Relaxed structures from a DFT study of H2S adsorbed on bare Si(111), with adatoms and rest atoms (2×2)

They can include metastable forms and reference structures, such as a clean host or a free molecule. Learned potentials proposed many of the starting structures, and made any amorphous part.

A slab (H14SSi75), relaxed in r2SCAN+rVV10 with the first 36 atoms held:
90
Lattice="13.3149 0 0 -6.6574 11.531 0 0 0 27" pbc="T T F"
H 2.221 0.004 5
H 8.894 0.004 5.002
H 5.543 1.939 5.002
H 12.199 1.91 5.002
H 2.236 3.848 5.002
H 8.879 3.847 5
H -1.115 5.782 5.002
H 5.541 5.754 5.002
H -4.421 7.691 5.002
H 2.221 7.691 5
H -1.116 9.598 5.002
H 5.543 9.626 5.002
Si 2.219 0 6.497
Si 8.877 0 6.497
Si -1.11 1.922 6.497
Si 5.548 1.922 6.497
Si 2.219 3.844 6.497
Si 8.877 3.844 6.497
Si -1.11 5.766 6.497
Si 5.548 5.766 6.497
Si -4.438 7.687 6.497
Si 2.219 7.687 6.497
Si -1.11 9.609 6.497
Si 5.548 9.609 6.497
Si 0 0 7.282
Si 6.657 0 7.282
Si 3.329 1.922 7.282
Si 9.986 1.922 7.282
Si 0 3.844 7.282
Si 6.657 3.844 7.282
Si -3.329 5.766 7.282
Si 3.329 5.766 7.282
Si 0 7.687 7.282
Si 6.657 7.687 7.282
Si -3.329 9.609 7.282
Si 3.329 9.609 7.282
Si 0.071 0 9.625
Si 3.294 1.861 9.624
Si 9.951 1.985 9.625
Si 6.728 3.845 9.626
Si 9.95 5.705 9.625
Si 3.295 5.829 9.625
Si 0.071 7.69 9.625
Si 3.295 9.551 9.627
Si -3.362 9.67 9.627
Si 6.658 0.002 9.669
Si -0.001 3.846 9.664
Si 6.658 7.69 9.669
Si 11.097 0.003 10.067
Si 4.437 3.844 10.063
Si -2.218 7.686 10.067
Si 4.454 0 10.519
Si 1.102 1.936 10.509
Si 7.76 1.911 10.518
Si -2.204 3.845 10.515
Si 1.103 5.755 10.511
Si 7.759 5.78 10.518
Si 4.454 7.69 10.519
Si 1.103 9.624 10.52
Si 7.761 9.598 10.52
Si 11.1 0.007 12.335
Si 4.446 3.851 12.331
Si -2.215 7.694 12.336
Si 4.297 0.006 12.924
Si 1.181 1.806 12.908
Si 7.842 2.049 12.923
Si 10.956 3.848 12.916
Si 7.843 5.645 12.922
Si 1.179 5.889 12.91
Si 4.296 7.691 12.924
Si 1.183 9.489 12.925
Si -5.476 9.736 12.926
Si 8.989 0.004 13.449
Si 12.157 1.841 13.449
Si 5.497 2.021 13.447
Si 2.323 3.847 13.439
Si 5.498 5.676 13.447
Si -4.326 7.691 13.449
Si -1.159 5.855 13.45
Si -1.162 9.52 13.451
Si 5.494 9.707 13.451
Si 2.216 0.012 14.029
Si 8.882 3.847 14.033
Si 2.216 7.682 14.03
Si 11.102 0.011 14.732
Si 4.434 3.847 14.727
Si -2.213 7.683 14.732
S -0.015 3.837 16.309
H 0.917 2.869 16.368
H 0.913 4.809 16.37

A slab (H14SSi75), relaxed in r2SCAN+rVV10 with the first 36 atoms held:
90
Lattice="13.3149 0 0 -6.6574 11.531 0 0 0 27" pbc="T T F"
H 2.221 0.004 5
H 8.894 0.004 5.002
H 5.543 1.939 5.002
H 12.199 1.91 5.002
H 2.236 3.848 5.002
H 8.879 3.847 5
H -1.115 5.782 5.002
H 5.541 5.754 5.002
H -4.421 7.691 5.002
H 2.221 7.691 5
H -1.116 9.598 5.002
H 5.543 9.626 5.002
Si 2.219 0 6.497
Si 8.877 0 6.497
Si -1.11 1.922 6.497
Si 5.548 1.922 6.497
Si 2.219 3.844 6.497
Si 8.877 3.844 6.497
Si -1.11 5.766 6.497
Si 5.548 5.766 6.497
Si -4.438 7.687 6.497
Si 2.219 7.687 6.497
Si -1.11 9.609 6.497
Si 5.548 9.609 6.497
Si 0 0 7.282
Si 6.657 0 7.282
Si 3.329 1.922 7.282
Si 9.986 1.922 7.282
Si 0 3.844 7.282
Si 6.657 3.844 7.282
Si -3.329 5.766 7.282
Si 3.329 5.766 7.282
Si 0 7.687 7.282
Si 6.657 7.687 7.282
Si -3.329 9.609 7.282
Si 3.329 9.609 7.282
Si 0.07 0.002 9.627
Si 3.293 1.862 9.625
Si 9.952 1.985 9.625
Si 6.729 3.846 9.625
Si 9.952 5.706 9.626
Si 3.296 5.827 9.627
Si 0.072 7.688 9.625
Si 3.295 9.548 9.624
Si -3.364 9.672 9.625
Si 6.659 0.003 9.664
Si 0.002 3.845 9.669
Si 6.658 7.69 9.669
Si 11.094 0.001 10.067
Si 4.44 3.843 10.067
Si -2.218 7.689 10.063
Si 4.455 0.002 10.511
Si 1.102 1.936 10.52
Si 7.761 1.912 10.515
Si -2.203 3.846 10.518
Si 1.104 5.754 10.519
Si 7.76 5.781 10.518
Si 4.454 7.688 10.52
Si 1.103 9.624 10.509
Si 7.76 9.599 10.519
Si 11.1 0.006 12.335
Si 4.442 3.85 12.335
Si -2.217 7.691 12.331
Si 4.302 0.006 12.91
Si 1.185 1.802 12.925
Si 7.84 2.047 12.917
Si 10.953 3.847 12.922
Si 7.842 5.644 12.922
Si 1.182 5.893 12.925
Si 4.297 7.693 12.925
Si 1.183 9.494 12.908
Si -5.473 9.735 12.925
Si 8.979 0.005 13.448
Si 12.153 1.832 13.449
Si 5.496 5.676 13.449
Si -1.163 5.862 13.447
Si -4.327 7.689 13.447
Si -1.157 9.526 13.439
Si 5.501 2.013 13.45
Si 2.331 3.848 13.45
Si 5.495 9.708 13.45
Si 2.23 0.002 14.03
Si 8.877 3.843 14.033
Si 2.215 7.699 14.029
Si 11.088 0.004 14.731
Si 4.445 3.84 14.732
Si -2.214 7.696 14.727
H 0.443 10.227 16.345
S 0.054 11.514 16.308
H -1.246 11.179 16.388

A slab (H14SSi75), relaxed in r2SCAN+rVV10 with the first 36 atoms held:
90
Lattice="13.3149 0 0 -6.6574 11.531 0 0 0 27" pbc="T T F"
H 2.221 0.004 5
H 8.894 0.004 5.002
H 5.543 1.939 5.002
H 12.199 1.91 5.002
H 2.236 3.848 5.002
H 8.879 3.847 5
H -1.115 5.782 5.002
H 5.541 5.754 5.002
H -4.421 7.691 5.002
H 2.221 7.691 5
H -1.116 9.598 5.002
H 5.543 9.626 5.002
Si 2.219 0 6.497
Si 8.877 0 6.497
Si -1.11 1.922 6.497
Si 5.548 1.922 6.497
Si 2.219 3.844 6.497
Si 8.877 3.844 6.497
Si -1.11 5.766 6.497
Si 5.548 5.766 6.497
Si -4.438 7.687 6.497
Si 2.219 7.687 6.497
Si -1.11 9.609 6.497
Si 5.548 9.609 6.497
Si 0 0 7.282
Si 6.657 0 7.282
Si 3.329 1.922 7.282
Si 9.986 1.922 7.282
Si 0 3.844 7.282
Si 6.657 3.844 7.282
Si -3.329 5.766 7.282
Si 3.329 5.766 7.282
Si 0 7.687 7.282
Si 6.657 7.687 7.282
Si -3.329 9.609 7.282
Si 3.329 9.609 7.282
Si 0.071 0.003 9.625
Si 3.295 1.864 9.627
Si 9.953 1.983 9.627
Si 6.729 3.845 9.625
Si 9.952 5.705 9.625
Si 3.294 5.829 9.625
Si 0.07 7.689 9.626
Si 3.293 9.549 9.625
Si -3.362 9.673 9.625
Si 6.658 0.003 9.669
Si 0.001 3.845 9.669
Si 6.657 7.689 9.664
Si 4.44 3.847 10.067
Si -2.22 7.688 10.063
Si 4.44 11.53 10.067
Si 4.454 0.003 10.519
Si 1.103 1.937 10.52
Si 7.761 1.911 10.52
Si -2.204 3.844 10.519
Si 1.102 5.754 10.518
Si 7.76 5.78 10.511
Si 4.453 7.689 10.515
Si 1.102 9.624 10.518
Si 7.76 9.598 10.509
Si 11.1 0.008 12.335
Si 4.443 3.851 12.336
Si -2.212 7.694 12.331
Si 4.297 0.004 12.924
Si 1.183 1.802 12.925
Si 7.839 2.049 12.926
Si 10.954 3.85 12.924
Si 7.838 5.649 12.911
Si 1.184 5.893 12.923
Si 4.298 7.692 12.916
Si 1.186 9.489 12.922
Si -5.478 9.733 12.908
Si 8.989 0.004 13.449
Si 2.331 3.848 13.449
Si -1.161 5.864 13.447
Si -4.334 7.691 13.44
Si -1.159 9.52 13.447
Si 5.498 9.699 13.448
Si 12.152 1.833 13.451
Si 5.494 2.021 13.45
Si 5.499 5.685 13.451
Si 8.874 3.855 14.03
Si 2.225 7.691 14.033
Si -4.442 11.525 14.029
Si 4.444 3.855 14.732
Si -2.223 7.691 14.727
Si 4.445 11.526 14.731
S 6.641 7.758 16.307
H 7.567 8.733 16.346
H 7.575 6.794 16.397

A slab (H14SSi75), relaxed in r2SCAN+rVV10 with the first 36 atoms held:
90
Lattice="13.3149 0 0 -6.6574 11.531 0 0 0 27" pbc="T T F"
H 2.221 0.004 5
H 8.894 0.004 5.002
H 5.543 1.939 5.002
H 12.199 1.91 5.002
H 2.236 3.848 5.002
H 8.879 3.847 5
H -1.115 5.782 5.002
H 5.541 5.754 5.002
H -4.421 7.691 5.002
H 2.221 7.691 5
H -1.116 9.598 5.002
H 5.543 9.626 5.002
Si 2.219 0 6.497
Si 8.877 0 6.497
Si -1.11 1.922 6.497
Si 5.548 1.922 6.497
Si 2.219 3.844 6.497
Si 8.877 3.844 6.497
Si -1.11 5.766 6.497
Si 5.548 5.766 6.497
Si -4.438 7.687 6.497
Si 2.219 7.687 6.497
Si -1.11 9.609 6.497
Si 5.548 9.609 6.497
Si 0 0 7.282
Si 6.657 0 7.282
Si 3.329 1.922 7.282
Si 9.986 1.922 7.282
Si 0 3.844 7.282
Si 6.657 3.844 7.282
Si -3.329 5.766 7.282
Si 3.329 5.766 7.282
Si 0 7.687 7.282
Si 6.657 7.687 7.282
Si -3.329 9.609 7.282
Si 3.329 9.609 7.282
Si 3.304 1.882 9.617
Si 9.951 1.973 9.629
Si 6.722 3.84 9.631
Si 9.947 5.702 9.63
Si 3.297 5.823 9.629
Si 0.07 7.688 9.629
Si 3.296 9.551 9.631
Si -3.357 9.65 9.619
Si -6.618 11.528 9.614
Si 6.677 0 9.666
Si -0.018 3.868 9.656
Si 6.642 7.667 9.663
Si 4.441 3.851 10.103
Si -2.215 7.673 10.082
Si 4.425 11.528 10.112
Si 1.092 1.945 10.434
Si 7.761 1.91 10.531
Si -2.212 3.84 10.524
Si 1.104 5.755 10.519
Si 7.757 5.774 10.527
Si 4.447 7.686 10.533
Si 1.103 9.619 10.53
Si 7.752 9.59 10.453
Si -2.202 11.53 10.464
Si 4.438 3.837 12.377
Si -2.218 7.669 12.356
Si 4.429 11.517 12.383
Si 1.067 1.971 12.812
Si 7.724 9.557 12.847
Si 4.482 0.001 12.863
Si 7.844 2.015 12.935
Si 10.95 3.836 12.928
Si 7.811 5.625 12.933
Si 1.169 5.877 12.922
Si 4.301 7.668 12.94
Si 1.2 9.494 12.936
Si 2.197 0.005 13.326
Si 12.096 1.812 13.505
Si 5.514 2.059 13.509
Si 2.354 3.869 13.5
Si 5.476 5.652 13.482
Si -1.169 5.844 13.455
Si -4.31 7.632 13.483
Si -1.138 9.464 13.485
Si 5.43 9.701 13.521
Si 2.35 11.524 13.497
Si 8.87 3.831 14.024
Si 2.214 7.672 14.025
Si -2.212 7.661 14.809
Si 4.441 3.845 14.904
Si 4.433 11.528 14.936
S 2.09 0.086 15.685
H 0.75 0.326 15.737
H 2.413 1.403 15.776

A slab (H14SSi75), relaxed in r2SCAN+rVV10 with the first 36 atoms held:
90
Lattice="13.3149 0 0 -6.6574 11.531 0 0 0 27" pbc="T T F"
H 2.221 0.004 5
H 8.894 0.004 5.002
H 5.543 1.939 5.002
H 12.199 1.91 5.002
H 2.236 3.848 5.002
H 8.879 3.847 5
H -1.115 5.782 5.002
H 5.541 5.754 5.002
H -4.421 7.691 5.002
H 2.221 7.691 5
H -1.116 9.598 5.002
H 5.543 9.626 5.002
Si 2.219 0 6.497
Si 8.877 0 6.497
Si -1.11 1.922 6.497
Si 5.548 1.922 6.497
Si 2.219 3.844 6.497
Si 8.877 3.844 6.497
Si -1.11 5.766 6.497
Si 5.548 5.766 6.497
Si -4.438 7.687 6.497
Si 2.219 7.687 6.497
Si -1.11 9.609 6.497
Si 5.548 9.609 6.497
Si 0 0 7.282
Si 6.657 0 7.282
Si 3.329 1.922 7.282
Si 9.986 1.922 7.282
Si 0 3.844 7.282
Si 6.657 3.844 7.282
Si -3.329 5.766 7.282
Si 3.329 5.766 7.282
Si 0 7.687 7.282
Si 6.657 7.687 7.282
Si -3.329 9.609 7.282
Si 3.329 9.609 7.282
Si 0.077 0.004 9.621
Si 6.633 0.017 9.645
Si 3.308 1.835 9.644
Si 9.974 2 9.638
Si -0.003 3.817 9.646
Si 6.721 3.842 9.615
Si 9.981 5.75 9.642
Si 3.32 5.823 9.607
Si -0.002 7.688 9.629
Si -3.34 9.638 9.647
Si 3.321 9.553 9.607
Si 6.641 7.7 9.678
Si 11.105 0.007 10.067
Si 4.437 3.831 10.068
Si -2.248 7.693 10.342
Si 1.116 5.737 10.366
Si 1.117 9.64 10.366
Si 1.113 1.928 10.527
Si 7.766 1.909 10.48
Si -2.188 3.878 10.546
Si 7.758 5.776 10.457
Si 7.763 9.607 10.5
Si 4.426 7.687 10.559
Si -2.198 11.501 10.583
Si 11.13 0.009 12.338
Si 4.444 3.815 12.339
Si 1.153 5.756 12.698
Si -2.205 7.69 12.653
Si 1.138 9.607 12.699
Si 7.732 5.763 12.833
Si 1.21 1.758 12.938
Si 7.792 1.965 12.877
Si -5.517 9.739 12.885
Si -2.15 3.909 12.977
Si 4.272 7.692 13.013
Si -2.279 11.45 13.027
Si 2.333 3.815 13.409
Si 2.358 11.519 13.41
Si 12.184 1.799 13.474
Si 5.471 2.003 13.472
Si 5.441 5.648 13.495
Si -4.435 7.724 13.524
Si 5.482 9.714 13.486
Si 8.902 3.887 13.634
Si -0.98 5.942 13.649
Si -0.999 9.455 13.648
Si 1.986 7.685 13.685
Si -4.42 11.486 14.042
Si 4.41 3.829 14.758
Si 4.428 11.527 14.758
H 8.823 3.879 15.125
Si -0.03 7.713 15.337
S -4.124 7.668 15.666
H 7.989 8.185 15.987

A slab (H14SSi75, net moment 2 μB), relaxed in r2SCAN+rVV10 with the first 36 atoms held:
90
Lattice="13.3149 0 0 -6.6574 11.531 0 0 0 27" pbc="T T F"
H 2.221 0.004 5
H 8.894 0.004 5.002
H 5.543 1.939 5.002
H 12.199 1.91 5.002
H 2.236 3.848 5.002
H 8.879 3.847 5
H -1.115 5.782 5.002
H 5.541 5.754 5.002
H -4.421 7.691 5.002
H 2.221 7.691 5
H -1.116 9.598 5.002
H 5.543 9.626 5.002
Si 2.219 0 6.497
Si 8.877 0 6.497
Si -1.11 1.922 6.497
Si 5.548 1.922 6.497
Si 2.219 3.844 6.497
Si 8.877 3.844 6.497
Si -1.11 5.766 6.497
Si 5.548 5.766 6.497
Si -4.438 7.687 6.497
Si 2.219 7.687 6.497
Si -1.11 9.609 6.497
Si 5.548 9.609 6.497
Si 0 0 7.282
Si 6.657 0 7.282
Si 3.329 1.922 7.282
Si 9.986 1.922 7.282
Si 0 3.844 7.282
Si 6.657 3.844 7.282
Si -3.329 5.766 7.282
Si 3.329 5.766 7.282
Si 0 7.687 7.282
Si 6.657 7.687 7.282
Si -3.329 9.609 7.282
Si 3.329 9.609 7.282
Si 0.042 0.003 9.616
Si 3.308 1.889 9.616
Si 9.952 1.974 9.627
Si 6.723 3.839 9.628
Si 9.946 5.701 9.632
Si 3.303 5.823 9.627
Si 0.079 7.691 9.632
Si 3.303 9.552 9.628
Si -3.355 9.659 9.625
Si 6.684 0.004 9.666
Si -0.015 3.872 9.656
Si 6.644 7.668 9.666
Si 11.086 0 10.116
Si 4.446 3.854 10.116
Si -2.212 7.678 10.07
Si 1.095 1.951 10.436
Si 4.463 0.006 10.465
Si 7.765 1.914 10.537
Si -2.21 3.84 10.525
Si 1.111 5.757 10.525
Si 7.758 5.773 10.532
Si 4.448 7.687 10.537
Si 1.11 9.623 10.532
Si 7.752 9.592 10.464
Si -2.204 7.669 12.345
Si 4.453 3.849 12.381
Si 4.432 11.525 12.381
Si 1.077 1.985 12.814
Si 4.495 0.02 12.867
Si 7.851 2.02 12.941
Si 10.958 3.833 12.931
Si 7.81 5.621 12.941
Si 1.192 5.881 12.932
Si 4.314 7.667 12.941
Si 1.219 9.503 12.942
Si 7.725 9.571 12.866
Si 2.209 0.019 13.336
Si -1.15 5.84 13.448
Si 9.027 0.004 13.52
Si 12.104 1.802 13.512
Si 5.52 2.082 13.527
Si 2.379 3.873 13.512
Si 5.474 5.641 13.519
Si -4.307 7.636 13.472
Si -1.126 9.474 13.473
Si 5.426 9.716 13.527
Si 8.88 3.834 14.034
Si 2.229 7.681 14.034
Si -2.203 7.664 14.762
Si 4.443 3.842 14.957
Si 4.443 11.529 14.958
S 2.139 0.146 15.686
H 2.528 1.45 15.745
H 0.815 0.455 15.751
